Relaxed surfaces of Nb5Te4 (I4/m)

Miller indices refer to the conventional cell with roughly a = 10.2 Å, c = 3.7 Å. A slab's termination, or an adsorbate's site, needn't be the most stable one. Unless it was free, the lattice is the bulk crystal's, which may come from another functional.

A (110) slab (5 Nb and 4 Te atoms), relaxed in RPBE:
9
Lattice="3.7233 0 0 1.8617 7.4059 0 0 0 19.9089" pbc="T T F"
Te 1.862 5.851 7.316
Nb 1.862 0.516 8.049
Te 3.723 2.652 8.156
Nb 3.723 5.221 9.516
Nb 0 0 9.954
Nb 1.862 2.185 10.393
Te 1.862 4.754 11.753
Nb 3.723 6.889 11.86
Te 3.723 1.555 12.593

A (110) slab with O added as an adsorbate (10 Nb, 1 O and 8 Te atoms), relaxed in RPBE with the first 10 atoms held:
19
Lattice="7.4467 0 0 1.8617 7.4059 0 0 0 19.9089" pbc="T T F"
Te 1.862 5.851 6.066
Te 5.585 5.851 6.066
Nb 1.862 0.516 6.799
Nb 5.585 0.516 6.799
Te 3.723 2.652 6.906
Te 7.447 2.652 6.906
Nb 3.723 5.221 8.266
Nb 7.447 5.221 8.266
Nb 0 0 8.704
Nb 3.723 0 8.704
Nb 5.49 2.18 9.129
Nb 1.958 2.302 9.088
Te 5.603 4.763 10.428
Te 1.87 4.886 10.456
Nb 7.349 6.977 10.674
Te 7.487 1.576 11.25
Te 3.719 1.712 11.338
Nb 3.892 6.86 11.251
O 3.841 6.473 12.938

A (110) slab (10 Nb and 8 Te atoms), relaxed in RPBE with the first 10 atoms held:
18
Lattice="7.4467 0 0 1.8617 7.4059 0 0 0 19.9089" pbc="T T F"
Te 1.862 5.851 6.066
Te 5.585 5.851 6.066
Nb 1.862 0.516 6.799
Nb 5.585 0.516 6.799
Te 3.723 2.652 6.906
Te 7.447 2.652 6.906
Nb 3.723 5.221 8.266
Nb 7.447 5.221 8.266
Nb 0 0 8.704
Nb 3.723 0 8.704
Nb 5.502 2.168 9.148
Nb 1.945 2.191 9.155
Te 5.581 4.691 10.509
Te 1.865 4.808 10.515
Nb 3.828 6.886 10.615
Nb 7.344 6.869 10.617
Te 7.449 1.48 11.328
Te 3.721 1.601 11.388
